Relaxed structures from a DFT study of PF3 adsorbed on Si-terminated tetragonal MoSi2(112)

They can include metastable forms and reference structures, such as a clean host or a free molecule. Learned potentials proposed many of the starting structures, and made any amorphous part.

A slab (F3Mo24PSi60), relaxed in rev-vdW-DF2 with the first 48 atoms held:
88
Lattice="12.8556 0 0 -3.222 9.6417 0 0 0 25" pbc="T T F"
Si 3.178 3.18 6
Si 9.606 3.18 6
Si -0.039 6.394 6
Si 6.389 6.394 6
Si 3.172 9.608 6
Si 9.6 9.608 6
Si 5.609 2.397 6.673
Si 12.036 2.397 6.673
Si 2.392 5.611 6.673
Si 8.82 5.611 6.673
Si -0.825 8.825 6.673
Si 5.603 8.825 6.673
Mo 1.581 1.583 7.321
Mo 8.009 1.583 7.321
Mo 4.793 4.797 7.321
Mo 11.22 4.797 7.321
Mo 1.576 8.011 7.321
Mo 8.004 8.011 7.321
Si 3.982 0.769 7.968
Si 10.41 0.769 7.968
Si 0.765 3.983 7.968
Si 7.193 3.983 7.968
Si 3.977 7.197 7.968
Si 10.404 7.197 7.968
Si 3.196 3.199 8.641
Si 9.624 3.199 8.641
Si -0.02 6.413 8.641
Si 6.407 6.413 8.641
Si 3.191 9.627 8.641
Si 9.619 9.627 8.641
Mo 5.597 2.385 9.289
Mo 12.024 2.385 9.289
Mo 2.38 5.599 9.289
Mo 8.808 5.599 9.289
Mo -0.836 8.813 9.289
Mo 5.591 8.813 9.289
Si 1.57 1.571 9.937
Si 7.997 1.571 9.937
Si 4.781 4.785 9.937
Si 11.209 4.785 9.937
Si 1.564 7.999 9.937
Si 7.992 7.999 9.937
Si 4 0.787 10.609
Si 10.428 0.787 10.609
Si 0.784 4.001 10.609
Si 7.212 4.001 10.609
Si 3.995 7.215 10.609
Si 10.423 7.215 10.609
Mo 3.186 3.18 11.257
Mo 9.621 3.168 11.275
Mo -0.029 6.402 11.263
Mo 6.4 6.413 11.259
Mo 3.186 9.619 11.259
Mo 9.595 9.625 11.308
Si 5.611 2.403 11.854
Si 12.008 2.433 11.853
Si 2.397 5.613 11.857
Si 8.832 5.607 11.867
Si -0.825 8.816 11.866
Si 5.592 8.828 11.871
Si 1.663 1.569 12.621
Si 8.002 1.578 12.743
Si 4.792 4.778 12.735
Si 1.587 7.994 12.713
Si 8.002 7.988 12.715
Si 11.244 4.786 12.751
Mo 0.842 4.04 13.149
Mo 3.997 7.219 13.132
Mo 4.032 0.811 13.176
Mo 7.226 4.027 13.161
Mo -2.401 7.222 13.172
Mo 10.452 0.837 13.35
Si 9.627 3.239 13.833
Si 6.444 6.362 13.848
Si 3.213 9.603 13.85
Si 3.228 3.167 13.858
Si 0.013 6.343 13.866
Si 9.651 9.478 13.9
Si -0.218 2.169 14.248
Si 5.777 2.357 14.357
Si 2.609 5.54 14.372
Si 8.959 5.589 14.393
Si 5.653 8.626 14.352
Si -0.509 8.665 14.35
P 10.261 0.917 15.725
F 8.889 1.227 16.459
F 11.099 2.018 16.549
F 7.512 9.351 16.648

A slab (F3Mo24PSi60), relaxed in rev-vdW-DF2 with the first 48 atoms held:
88
Lattice="12.8556 0 0 -3.222 9.6417 0 0 0 25" pbc="T T F"
Si 3.178 3.18 6
Si 9.606 3.18 6
Si -0.039 6.394 6
Si 6.389 6.394 6
Si 3.172 9.608 6
Si 9.6 9.608 6
Si 5.609 2.397 6.673
Si 12.036 2.397 6.673
Si 2.392 5.611 6.673
Si 8.82 5.611 6.673
Si -0.825 8.825 6.673
Si 5.603 8.825 6.673
Mo 1.581 1.583 7.321
Mo 8.009 1.583 7.321
Mo 4.793 4.797 7.321
Mo 11.22 4.797 7.321
Mo 1.576 8.011 7.321
Mo 8.004 8.011 7.321
Si 3.982 0.769 7.968
Si 10.41 0.769 7.968
Si 0.765 3.983 7.968
Si 7.193 3.983 7.968
Si 3.977 7.197 7.968
Si 10.404 7.197 7.968
Si 3.196 3.199 8.641
Si 9.624 3.199 8.641
Si -0.02 6.413 8.641
Si 6.407 6.413 8.641
Si 3.191 9.627 8.641
Si 9.619 9.627 8.641
Mo 5.597 2.385 9.289
Mo 12.024 2.385 9.289
Mo 2.38 5.599 9.289
Mo 8.808 5.599 9.289
Mo -0.836 8.813 9.289
Mo 5.591 8.813 9.289
Si 1.57 1.571 9.937
Si 7.997 1.571 9.937
Si 4.781 4.785 9.937
Si 11.209 4.785 9.937
Si 1.564 7.999 9.937
Si 7.992 7.999 9.937
Si 4 0.787 10.609
Si 10.428 0.787 10.609
Si 0.784 4.001 10.609
Si 7.212 4.001 10.609
Si 3.995 7.215 10.609
Si 10.423 7.215 10.609
Mo 3.189 3.19 11.271
Mo 9.619 3.186 11.261
Mo -0.028 6.404 11.264
Mo 6.397 6.401 11.265
Mo 3.189 9.621 11.284
Mo 9.608 9.615 11.264
Si 5.603 2.41 11.812
Si 12.034 2.402 11.85
Si 8.823 5.618 11.845
Si -0.833 8.829 11.847
Si 2.39 5.615 11.852
Si 5.604 8.823 11.853
Si 1.587 1.567 12.732
Si 8.041 1.581 12.686
Si 4.804 4.786 12.729
Si 11.231 4.779 12.731
Si 1.582 7.992 12.716
Si 8.015 7.99 12.726
Mo 4.015 0.803 13.169
Mo 10.447 0.805 13.171
Mo 0.807 4.021 13.169
Mo 7.238 4.015 13.164
Mo -2.41 7.234 13.178
Mo 4.02 7.235 13.179
Si 3.219 3.137 13.873
Si 9.649 3.14 13.862
Si 6.434 6.341 13.866
Si 0.007 6.356 13.864
Si 3.178 9.55 13.88
Si 9.639 9.574 13.862
Si 5.867 2.243 14.29
Si -0.597 2.296 14.328
Si 2.608 5.51 14.329
Si 9.041 5.496 14.315
Si -0.584 8.713 14.315
Si 5.861 8.691 14.326
P 5.755 2.005 16.618
F 5.161 0.737 17.331
F 7.156 2.07 17.326
F 5.013 3.135 17.42

A slab (F3Mo24PSi60), relaxed in rev-vdW-DF2 with the first 48 atoms held:
88
Lattice="12.8556 0 0 -3.222 9.6417 0 0 0 25" pbc="T T F"
Si 3.178 3.18 6
Si 9.606 3.18 6
Si -0.039 6.394 6
Si 6.389 6.394 6
Si 3.172 9.608 6
Si 9.6 9.608 6
Si 5.609 2.397 6.673
Si 12.036 2.397 6.673
Si 2.392 5.611 6.673
Si 8.82 5.611 6.673
Si -0.825 8.825 6.673
Si 5.603 8.825 6.673
Mo 1.581 1.583 7.321
Mo 8.009 1.583 7.321
Mo 4.793 4.797 7.321
Mo 11.22 4.797 7.321
Mo 1.576 8.011 7.321
Mo 8.004 8.011 7.321
Si 3.982 0.769 7.968
Si 10.41 0.769 7.968
Si 0.765 3.983 7.968
Si 7.193 3.983 7.968
Si 3.977 7.197 7.968
Si 10.404 7.197 7.968
Si 3.196 3.199 8.641
Si 9.624 3.199 8.641
Si -0.02 6.413 8.641
Si 6.407 6.413 8.641
Si 3.191 9.627 8.641
Si 9.619 9.627 8.641
Mo 5.597 2.385 9.289
Mo 12.024 2.385 9.289
Mo 2.38 5.599 9.289
Mo 8.808 5.599 9.289
Mo -0.836 8.813 9.289
Mo 5.591 8.813 9.289
Si 1.57 1.571 9.937
Si 7.997 1.571 9.937
Si 4.781 4.785 9.937
Si 11.209 4.785 9.937
Si 1.564 7.999 9.937
Si 7.992 7.999 9.937
Si 4 0.787 10.609
Si 10.428 0.787 10.609
Si 0.784 4.001 10.609
Si 7.212 4.001 10.609
Si 3.995 7.215 10.609
Si 10.423 7.215 10.609
Mo 3.189 3.19 11.271
Mo 9.619 3.186 11.261
Mo -0.028 6.404 11.264
Mo 6.397 6.401 11.265
Mo 3.189 9.621 11.284
Mo 9.608 9.615 11.264
Si 5.603 2.411 11.812
Si 8.823 5.618 11.846
Si -0.833 8.829 11.847
Si 12.034 2.403 11.85
Si 2.39 5.615 11.852
Si 5.604 8.823 11.853
Si 1.587 1.567 12.732
Si 8.042 1.581 12.686
Si 4.804 4.785 12.729
Si 11.232 4.779 12.731
Si 1.582 7.991 12.716
Si 8.015 7.99 12.726
Mo 4.015 0.803 13.168
Mo 10.447 0.806 13.171
Mo 0.807 4.021 13.169
Mo 7.239 4.015 13.164
Mo -2.41 7.234 13.178
Mo 4.02 7.234 13.179
Si 3.219 3.136 13.873
Si 9.649 3.14 13.862
Si 6.434 6.34 13.866
Si 0.006 6.356 13.864
Si 3.179 9.549 13.88
Si 9.639 9.574 13.863
Si 5.869 2.241 14.287
Si -0.595 2.295 14.328
Si 2.608 5.51 14.329
Si 9.041 5.495 14.315
Si -0.585 8.714 14.315
Si 5.863 8.691 14.326
P 5.739 2.031 16.62
F 7.137 2.081 17.334
F 5.117 0.788 17.355
F 5.014 3.189 17.398

A slab (F3Mo24PSi60), relaxed in rev-vdW-DF2 with the first 48 atoms held:
88
Lattice="12.8556 0 0 -3.222 9.6417 0 0 0 25" pbc="T T F"
Si 3.178 3.18 6
Si 9.606 3.18 6
Si -0.039 6.394 6
Si 6.389 6.394 6
Si 3.172 9.608 6
Si 9.6 9.608 6
Si 5.609 2.397 6.673
Si 12.036 2.397 6.673
Si 2.392 5.611 6.673
Si 8.82 5.611 6.673
Si -0.825 8.825 6.673
Si 5.603 8.825 6.673
Mo 1.581 1.583 7.321
Mo 8.009 1.583 7.321
Mo 4.793 4.797 7.321
Mo 11.22 4.797 7.321
Mo 1.576 8.011 7.321
Mo 8.004 8.011 7.321
Si 3.982 0.769 7.968
Si 10.41 0.769 7.968
Si 0.765 3.983 7.968
Si 7.193 3.983 7.968
Si 3.977 7.197 7.968
Si 10.404 7.197 7.968
Si 3.196 3.199 8.641
Si 9.624 3.199 8.641
Si -0.02 6.413 8.641
Si 6.407 6.413 8.641
Si 3.191 9.627 8.641
Si 9.619 9.627 8.641
Mo 5.597 2.385 9.289
Mo 12.024 2.385 9.289
Mo 2.38 5.599 9.289
Mo 8.808 5.599 9.289
Mo -0.836 8.813 9.289
Mo 5.591 8.813 9.289
Si 1.57 1.571 9.937
Si 7.997 1.571 9.937
Si 4.781 4.785 9.937
Si 11.209 4.785 9.937
Si 1.564 7.999 9.937
Si 7.992 7.999 9.937
Si 4 0.787 10.609
Si 10.428 0.787 10.609
Si 0.784 4.001 10.609
Si 7.212 4.001 10.609
Si 3.995 7.215 10.609
Si 10.423 7.215 10.609
Mo 3.188 3.19 11.264
Mo 9.613 3.187 11.265
Mo -0.031 6.401 11.264
Mo 6.405 6.407 11.284
Mo 3.183 9.618 11.271
Mo 9.613 9.613 11.261
Si 12.04 2.404 11.846
Si 2.383 5.615 11.847
Si 5.597 8.839 11.812
Si 5.607 2.402 11.852
Si 8.82 5.609 11.853
Si -0.827 8.83 11.85
Si 1.592 1.565 12.731
Si 8.02 1.572 12.729
Si 4.798 4.777 12.716
Si 11.232 4.776 12.726
Si 1.581 7.995 12.732
Si 8.036 8.009 12.686
Mo 4.023 0.808 13.169
Mo 10.455 0.802 13.164
Mo 0.806 4.02 13.178
Mo 7.237 4.021 13.179
Mo -2.414 7.233 13.171
Mo 4.009 7.231 13.168
Si 3.223 3.143 13.864
Si 9.65 3.127 13.866
Si 6.395 6.336 13.881
Si 0 6.36 13.863
Si 3.214 9.565 13.873
Si 9.644 9.568 13.862
Si -0.598 2.282 14.315
Si 5.824 2.296 14.329
Si 2.63 5.501 14.315
Si 9.077 5.478 14.326
Si -0.601 8.723 14.328
Si 5.864 8.669 14.287
P 5.713 8.473 16.62
F 7.104 8.528 17.349
F 5.087 7.231 17.353
F 4.978 9.632 17.385

A slab (F3Mo24PSi60), relaxed in rev-vdW-DF2 with the first 48 atoms held:
88
Lattice="12.8556 0 0 -3.222 9.6417 0 0 0 25" pbc="T T F"
Si 3.178 3.18 6
Si 9.606 3.18 6
Si -0.039 6.394 6
Si 6.389 6.394 6
Si 3.172 9.608 6
Si 9.6 9.608 6
Si 5.609 2.397 6.673
Si 12.036 2.397 6.673
Si 2.392 5.611 6.673
Si 8.82 5.611 6.673
Si -0.825 8.825 6.673
Si 5.603 8.825 6.673
Mo 1.581 1.583 7.321
Mo 8.009 1.583 7.321
Mo 4.793 4.797 7.321
Mo 11.22 4.797 7.321
Mo 1.576 8.011 7.321
Mo 8.004 8.011 7.321
Si 3.982 0.769 7.968
Si 10.41 0.769 7.968
Si 0.765 3.983 7.968
Si 7.193 3.983 7.968
Si 3.977 7.197 7.968
Si 10.404 7.197 7.968
Si 3.196 3.199 8.641
Si 9.624 3.199 8.641
Si -0.02 6.413 8.641
Si 6.407 6.413 8.641
Si 3.191 9.627 8.641
Si 9.619 9.627 8.641
Mo 5.597 2.385 9.289
Mo 12.024 2.385 9.289
Mo 2.38 5.599 9.289
Mo 8.808 5.599 9.289
Mo -0.836 8.813 9.289
Mo 5.591 8.813 9.289
Si 1.57 1.571 9.937
Si 7.997 1.571 9.937
Si 4.781 4.785 9.937
Si 11.209 4.785 9.937
Si 1.564 7.999 9.937
Si 7.992 7.999 9.937
Si 4 0.787 10.609
Si 10.428 0.787 10.609
Si 0.784 4.001 10.609
Si 7.212 4.001 10.609
Si 3.995 7.215 10.609
Si 10.423 7.215 10.609
Mo 3.186 3.187 11.265
Mo 9.616 3.19 11.264
Mo -0.022 6.407 11.284
Mo 6.397 6.401 11.264
Mo 3.186 9.613 11.261
Mo 9.611 9.618 11.271
Si 5.612 2.404 11.846
Si 8.811 5.615 11.847
Si -0.83 8.839 11.812
Si 12.035 2.402 11.852
Si 2.392 5.609 11.853
Si 5.601 8.83 11.85
Si 1.593 1.571 12.729
Si 8.02 1.565 12.731
Si 4.804 4.776 12.726
Si 11.226 4.777 12.716
Si 1.608 8.009 12.686
Si 8.009 7.995 12.732
Mo 4.027 0.802 13.164
Mo 10.451 0.808 13.169
Mo 0.809 4.021 13.179
Mo 7.234 4.02 13.178
Mo 4.014 7.233 13.171
Mo 10.437 7.231 13.168
Si 3.223 3.127 13.866
Si 9.651 3.143 13.864
Si -0.033 6.336 13.88
Si 6.428 6.36 13.863
Si 3.216 9.568 13.862
Si 9.642 9.565 13.873
Si -0.603 2.296 14.329
Si 5.83 2.282 14.315
Si 2.651 5.478 14.326
Si 9.059 5.5 14.315
Si -0.565 8.67 14.288
Si 5.827 8.723 14.328
P -0.693 8.458 16.622
F 0.705 8.514 17.335
F -1.306 7.208 17.352
F -1.426 9.608 17.403
